Relaxed structures: Pm-3m NiAl(110) on Ia-3 La2O3(110)

8 cells of NiAl(110) on 1 of La2O3(110), with [1-1-1] along [1-1-1]; the film is strained by −0.8% and −0.8% in the plane and +0.6% along its normal. The learned potential PET-MAD placed the film on the substrate, for up to three pairs of terminations. DFT then relaxed up to 6 Å on each side of the interface, with the rest of the substrate held and the rest of the film rigid, and the same atoms of each slab alone.

The interface (48 Al, 40 La, 48 Ni and 60 O atoms), relaxed in r2SCAN+rVV10:
196
Lattice="9.8162 0 0 -3.2721 9.2548 0 0 0 44.8" pbc="T T F"
La 1.867 5.608 7.04
O 5.573 0.933 7.091
O 5.866 8.563 7.137
O 4.21 5.542 7.223
La -1.835 7.83 7.248
La 4.71 3.201 7.28
O -0.43 5.976 7.331
La 7.859 1.274 7.443
O 2.182 3.456 7.444
O 6.941 3.511 7.538
La 4.751 7.072 8.838
O -0.828 9.176 8.756
O 2.235 6.875 8.921
O -0.577 2.401 9.066
La -1.573 4.601 9.061
La 1.604 9.248 9.112
O 7.155 6.83 9.162
O 7.274 0.117 9.408
La 1.767 2.192 9.374
O 4.268 2.349 9.393
O 7.106 3.474 10.984
O 4.337 5.976 10.974
La -1.453 7.955 10.952
La 8.341 1.429 11.15
O -0.543 5.659 11.095
O 2.224 3.686 11.223
La 1.822 6.041 11.151
O 0.886 0.883 11.301
O 0.866 8.359 11.286
La 4.739 3.617 11.359
O 4.167 9.246 12.831
La 7.994 4.759 12.903
O -2.488 7.166 12.921
O 4.056 2.019 13.042
La 1.636 2.314 13.131
La 4.908 6.941 13.131
O -0.784 2.609 13.221
O 2.488 6.716 13.342
O 5.649 4.636 13.431
La 1.822 9.123 13.36
La 8.367 1.025 14.906
O 2.377 3.726 14.977
O -0.895 5.52 14.992
O 1.041 0.953 15.067
La 4.722 3.207 15.135
La -1.823 7.834 15.135
O 0.551 8.241 15.203
O 5.993 1.169 15.292
O 5.503 7.937 15.278
La 1.45 5.916 15.363
O 5.76 4.558 16.838
O 8.775 2.271 16.928
La 1.45 2.446 16.91
O 2.721 7.071 17.049
La 4.908 0 17.139
La -1.636 4.627 17.139
O 3.823 2.184 17.228
O -2.231 6.984 17.349
O 0.784 4.697 17.439
La 5.095 6.809 17.367
La 5.095 3.339 18.914
O 1.041 1.318 19
O 0.551 8.085 18.985
O 5.993 1.014 19.074
La 8.367 1.421 19.142
La 1.822 6.048 19.142
O 5.503 8.302 19.21
O 7.439 3.735 19.285
O 4.167 5.529 19.3
La -1.823 8.23 19.371
O 0.914 4.633 20.848
La 4.714 0.146 20.919
O 4.086 2.555 20.964
O 7.321 6.623 21.04
La 1.657 2.321 21.11
La 4.908 6.948 21.138
La -1.423 4.484 21.345
O 2.486 7.253 21.277
O 2.364 0.005 21.367
O 9.052 2.086 21.393
O 5.697 0.947 22.99
La 1.867 5.683 22.977
O 5.647 8.351 23.021
O 4.334 5.576 23.053
La -1.825 7.831 23.13
La 4.745 3.226 23.21
O 2.246 3.381 23.233
O 7.143 3.631 23.248
O -0.498 5.819 23.272
La 7.983 1.277 23.472
O 2.561 0.105 24.386
La 4.796 7.054 24.918
La -1.539 4.678 25.037
La 1.542 9.165 25.001
La 1.751 2.084 25.098
O 2.341 6.856 25.16
O -0.644 2.425 25.279
O 7.171 6.753 25.279
O 4.173 2.273 25.376
O 3.998 9.243 25.387
Al 2.321 6.771 27.056
Al 7.301 6.96 27.149
Al 7.33 0.003 27.237
Al -0.795 2.276 27.183
Al 4.184 2.304 27.233
Al 5.71 4.62 27.609
Al 0.811 4.559 27.658
Ni 3.261 4.588 27.747
Al -0.842 9.171 27.653
Ni 1.67 2.254 27.822
Ni 6.607 2.35 27.757
Ni 8.161 4.596 27.81
Ni -0.067 6.855 27.755
Ni 4.813 6.892 27.767
Ni 1.591 9.142 27.785
Ni 6.528 9.229 27.757
Ni 8.167 1.116 29.515
Ni 3.235 8.049 29.537
Ni 3.278 1.138 29.647
Al 5.725 1.124 29.624
Ni -0.041 3.374 29.635
Ni 4.879 3.409 29.608
Ni 1.652 5.784 29.621
Ni 6.548 5.774 29.628
Ni -1.688 8.001 29.647
Al 5.692 8.06 29.646
Al 0.803 1.082 29.695
Al 7.334 3.429 29.712
Al 2.444 3.453 29.698
Al -0.811 5.728 29.708
Al 4.078 5.728 29.689
Al 0.769 8.038 29.692
Ni 1.625 9.226 31.636
Al 4.07 9.21 31.625
Al 8.972 2.245 31.666
Ni 1.614 2.263 31.659
Al 4.073 2.278 31.677
Ni 6.518 2.254 31.662
Al 0.808 4.58 31.666
Ni 3.259 4.599 31.676
Al 5.711 4.582 31.666
Ni 8.171 4.567 31.674
Ni -0.009 6.895 31.681
Al 2.446 6.914 31.664
Ni 4.898 6.904 31.655
Al 7.348 6.885 31.688
Al -0.836 9.206 31.67
Ni 6.519 9.187 31.662
Al 0.802 1.11 33.693
Ni 3.256 1.11 33.702
Al 5.71 1.11 33.693
Ni 8.164 1.11 33.702
Ni -0.016 3.424 33.702
Al 2.438 3.424 33.693
Ni 4.892 3.424 33.702
Al 7.346 3.424 33.693
Al -0.834 5.738 33.693
Ni 1.62 5.738 33.702
Al 4.074 5.738 33.693
Ni 6.528 5.738 33.702
Ni -1.652 8.051 33.702
Al 0.802 8.051 33.693
Ni 3.256 8.051 33.702
Al 5.71 8.051 33.693
Ni 1.619 2.268 35.68
Al 4.073 2.268 35.734
Ni 6.527 2.268 35.68
Al 8.981 2.268 35.734
Al 0.801 4.582 35.734
Ni 3.255 4.582 35.68
Al 5.709 4.582 35.734
Ni 8.163 4.582 35.68
Ni -0.017 6.895 35.68
Al 2.437 6.896 35.734
Ni 4.891 6.895 35.68
Al 7.345 6.896 35.734
Al -0.835 9.209 35.734
Ni 1.619 9.209 35.68
Al 4.073 9.209 35.734
Ni 6.527 9.209 35.68
Ni 3.256 1.111 37.666
Ni 8.164 1.111 37.666
Ni -0.016 3.425 37.666
Ni 4.892 3.425 37.666
Ni 1.62 5.739 37.666
Ni 6.528 5.739 37.666
Ni -1.652 8.053 37.666
Ni 3.256 8.053 37.666
Al 0.802 1.113 37.813
Al 5.71 1.113 37.813
Al 2.438 3.427 37.813
Al 7.346 3.427 37.813
Al -0.834 5.741 37.813
Al 4.074 5.741 37.813
Al 0.802 8.054 37.813
Al 5.71 8.054 37.813

The strained slab of Pm-3m NiAl(110) alone (48 Al and 48 Ni atoms), relaxed in r2SCAN+rVV10:
96
Lattice="9.8162 0 0 -3.2721 9.2548 0 0 0 24" pbc="T T F"
Al 4.088 2.288 6.831
Al 8.996 2.288 6.831
Al 0.815 4.602 6.831
Al 5.724 4.602 6.831
Al 2.451 6.915 6.831
Al 7.359 6.915 6.831
Al -0.821 9.229 6.831
Al 4.088 9.229 6.831
Ni 1.633 2.288 7.043
Ni 6.542 2.288 7.043
Ni 3.269 4.601 7.043
Ni 8.178 4.601 7.043
Ni -0.003 6.915 7.043
Ni 4.906 6.915 7.043
Ni 1.633 9.229 7.043
Ni 6.542 9.229 7.043
Al 0.816 1.131 8.965
Ni 3.269 1.131 8.96
Al 5.724 1.131 8.965
Ni 8.178 1.131 8.96
Ni -0.003 3.445 8.96
Al 2.452 3.445 8.965
Ni 4.906 3.445 8.96
Al 7.36 3.445 8.965
Al -0.821 5.758 8.965
Ni 1.633 5.758 8.96
Al 4.088 5.758 8.965
Ni 6.542 5.758 8.96
Ni -1.639 8.072 8.96
Al 0.815 8.072 8.965
Ni 3.269 8.072 8.96
Al 5.724 8.072 8.965
Ni 1.634 2.287 10.97
Al 4.088 2.287 10.991
Ni 6.542 2.287 10.97
Al 8.996 2.287 10.991
Al 0.816 4.601 10.991
Ni 3.27 4.601 10.97
Al 5.724 4.601 10.991
Ni 8.178 4.601 10.97
Ni -0.002 6.915 10.97
Al 2.452 6.915 10.991
Ni 4.906 6.915 10.97
Al 7.36 6.915 10.991
Al -0.82 9.229 10.991
Ni 1.634 9.228 10.97
Al 4.088 9.229 10.991
Ni 6.542 9.228 10.97
Al 0.816 1.13 13.007
Ni 3.27 1.13 13.016
Al 5.724 1.13 13.007
Ni 8.178 1.13 13.016
Ni -0.002 3.444 13.016
Al 2.452 3.444 13.007
Ni 4.906 3.444 13.016
Al 7.36 3.444 13.007
Al -0.82 5.758 13.007
Ni 1.634 5.758 13.016
Al 4.088 5.758 13.007
Ni 6.542 5.758 13.016
Ni -1.638 8.071 13.016
Al 0.816 8.072 13.007
Ni 3.27 8.071 13.016
Al 5.724 8.072 13.007
Ni 1.633 2.288 14.994
Al 4.087 2.288 15.047
Ni 6.541 2.288 14.994
Al 8.995 2.288 15.047
Al 0.815 4.602 15.047
Ni 3.269 4.602 14.994
Al 5.723 4.602 15.047
Ni 8.177 4.602 14.994
Ni -0.003 6.915 14.994
Al 2.451 6.916 15.047
Ni 4.905 6.915 14.994
Al 7.359 6.916 15.047
Al -0.821 9.229 15.047
Ni 1.633 9.229 14.994
Al 4.087 9.229 15.047
Ni 6.541 9.229 14.994
Ni 3.27 1.132 16.98
Ni 8.178 1.132 16.98
Ni -0.002 3.445 16.98
Ni 4.906 3.445 16.98
Ni 1.634 5.759 16.98
Ni 6.542 5.759 16.98
Ni -1.638 8.073 16.98
Ni 3.27 8.073 16.98
Al 0.816 1.133 17.127
Al 5.724 1.133 17.127
Al 2.452 3.447 17.127
Al 7.36 3.447 17.127
Al -0.82 5.761 17.127
Al 4.088 5.761 17.127
Al 0.816 8.075 17.127
Al 5.724 8.075 17.127

The interface (48 Al, 40 La, 48 Ni and 60 O atoms), relaxed in r2SCAN+rVV10:
196
Lattice="9.8162 0 0 -3.2721 9.2548 0 0 0 44.8" pbc="T T F"
La 4.711 0.272 7.128
O 4.1 2.507 7.14
O 0.89 4.561 7.072
O 7.115 6.402 7.272
La 4.948 6.988 7.333
La 1.665 2.4 7.359
O 2.652 7.501 7.351
La -1.365 4.477 7.518
O -0.659 2.122 7.609
O 2.568 0.045 7.683
La 1.816 5.771 8.848
O 5.628 8.332 9.015
O 5.627 0.937 9.101
O 4.325 5.663 9.055
La -1.796 7.83 9.138
La 4.753 3.272 9.235
O 7.13 3.611 9.33
O -0.551 5.779 9.332
La 8.031 1.32 9.446
O 2.262 3.368 9.38
O -0.788 9.168 10.93
O 2.236 6.903 10.995
La 4.723 7.082 11.027
La 4.898 0.006 11.232
O -0.532 2.456 11.153
La -1.616 4.638 11.233
O 7.094 6.813 11.283
La 1.826 2.185 11.443
O 4.312 2.358 11.442
O 7.343 0.053 11.525
La -1.45 7.966 12.984
O 7.095 3.458 13.055
O -0.551 5.642 13.144
O 4.314 5.945 13.069
La 8.367 1.421 13.212
La 1.822 6.048 13.212
O 2.231 3.675 13.28
O 0.895 0.901 13.37
La 4.722 3.602 13.441
O 0.895 8.362 13.355
O 4.167 9.246 14.916
La 7.994 4.759 14.988
O -2.488 7.166 15.005
O 4.056 2.019 15.127
La 1.636 2.314 15.216
La 4.908 6.941 15.216
O -0.784 2.609 15.306
O 2.488 6.716 15.427
La 1.822 9.123 15.444
O 5.649 4.636 15.516
La 8.367 1.025 16.991
O 2.377 3.726 17.062
O -0.895 5.52 17.077
O 1.041 0.953 17.152
La 4.722 3.207 17.22
La -1.823 7.834 17.22
O 0.551 8.241 17.288
O 5.993 1.169 17.377
La 1.45 5.916 17.448
O 5.503 7.937 17.363
O 5.76 4.558 18.923
O 8.775 2.271 19.013
La 1.45 2.446 18.995
O 2.721 7.071 19.134
La 4.908 0 19.223
La -1.636 4.627 19.223
O 3.823 2.184 19.313
O -2.231 6.984 19.434
O 0.784 4.697 19.524
La 5.095 6.809 19.452
La 5.108 3.33 20.984
O 1.038 1.305 21.058
O 0.56 8.085 21.078
O 5.993 0.998 21.163
La 8.368 1.406 21.19
La 1.831 6.051 21.228
O 5.494 8.277 21.338
O 7.449 3.728 21.375
O 4.178 5.514 21.419
La -1.831 8.229 21.423
O 4.028 2.484 22.934
O 0.871 4.652 22.947
La 4.721 0.124 23.021
O 7.322 6.629 23.129
La 1.642 2.325 23.25
La 4.903 6.879 23.306
O 2.536 7.274 23.286
O -0.74 2.092 23.364
O 2.383 0.027 23.462
La -1.454 4.463 23.521
La 1.772 5.705 24.983
La 7.938 1.078 25.125
La 4.765 3.279 25.075
La -1.765 7.872 25.09
O 5.613 0.946 25.216
O 5.72 8.196 25.243
O 2.304 3.384 25.312
O 7.172 3.423 25.318
O 4.182 5.591 25.28
O -0.64 5.835 25.358
Al 5.526 0.904 27.149
Al 2.273 3.276 27.178
Al 7.24 3.436 27.224
Al -0.804 5.633 27.227
Al 4.128 5.665 27.203
Al 5.609 8 27.187
Al 0.701 1.011 27.621
Al 0.731 7.95 27.644
Ni 3.148 1.004 27.734
Ni -0.142 3.295 27.738
Ni 6.546 5.759 27.745
Ni 3.189 7.939 27.736
Ni 8.036 1.056 27.765
Ni 4.755 3.248 27.761
Ni 1.643 5.665 27.785
Ni -1.747 7.937 27.815
Ni 6.449 2.182 29.521
Ni 3.199 4.497 29.523
Ni 8.089 4.477 29.51
Ni 4.812 6.797 29.521
Ni 1.56 2.205 29.59
Al 0.726 4.478 29.622
Al 5.647 4.5 29.594
Ni -0.114 6.765 29.613
Ni 6.416 9.077 29.61
Ni 1.565 9.155 29.604
Al 3.98 2.159 29.669
Al 8.911 2.173 29.677
Al 2.37 6.825 29.687
Al 7.263 6.787 29.708
Al -0.908 9.126 29.687
Al 3.986 9.105 29.651
Al 0.729 1.015 31.641
Al 5.642 1.035 31.637
Ni 8.094 1.008 31.636
Ni -0.081 3.327 31.635
Al 2.372 3.345 31.63
Al 7.275 3.326 31.609
Ni 4.828 3.351 31.61
Al -0.92 5.625 31.638
Ni 1.534 5.646 31.627
Al 3.993 5.648 31.612
Ni 6.434 5.619 31.642
Al 5.621 7.941 31.642
Ni -1.731 7.952 31.649
Al 0.722 7.962 31.644
Ni 3.184 1.024 31.653
Ni 3.172 7.967 31.653
Ni 1.544 2.173 33.672
Al 3.997 2.173 33.664
Ni 6.452 2.173 33.672
Al 8.905 2.173 33.664
Al 0.725 4.487 33.664
Ni 3.18 4.487 33.672
Al 5.634 4.487 33.664
Ni 8.088 4.487 33.672
Ni -0.092 6.8 33.672
Al 2.361 6.8 33.664
Ni 4.816 6.8 33.672
Al 7.27 6.8 33.664
Al -0.911 9.114 33.664
Ni 1.544 9.114 33.672
Al 3.997 9.114 33.664
Ni 6.452 9.114 33.672
Al 0.725 1.017 35.704
Ni 3.179 1.017 35.651
Al 5.633 1.017 35.704
Ni 8.087 1.017 35.651
Ni -0.094 3.33 35.651
Al 2.361 3.331 35.704
Ni 4.814 3.33 35.651
Al 7.269 3.331 35.704
Al -0.912 5.644 35.704
Ni 1.543 5.644 35.651
Al 3.997 5.644 35.704
Ni 6.451 5.644 35.651
Ni -1.73 7.958 35.651
Al 0.725 7.958 35.704
Ni 3.178 7.958 35.651
Al 5.633 7.958 35.704
Ni 1.544 2.174 37.637
Ni 6.452 2.174 37.637
Ni 3.18 4.488 37.637
Ni 8.088 4.488 37.637
Ni -0.092 6.801 37.637
Ni 4.816 6.801 37.637
Ni 1.544 9.115 37.637
Ni 6.452 9.115 37.637
Al 3.997 2.176 37.784
Al 8.905 2.176 37.784
Al 0.725 4.489 37.784
Al 5.634 4.489 37.784
Al 2.361 6.803 37.784
Al 7.27 6.803 37.784
Al -0.911 9.117 37.784
Al 3.997 9.117 37.784
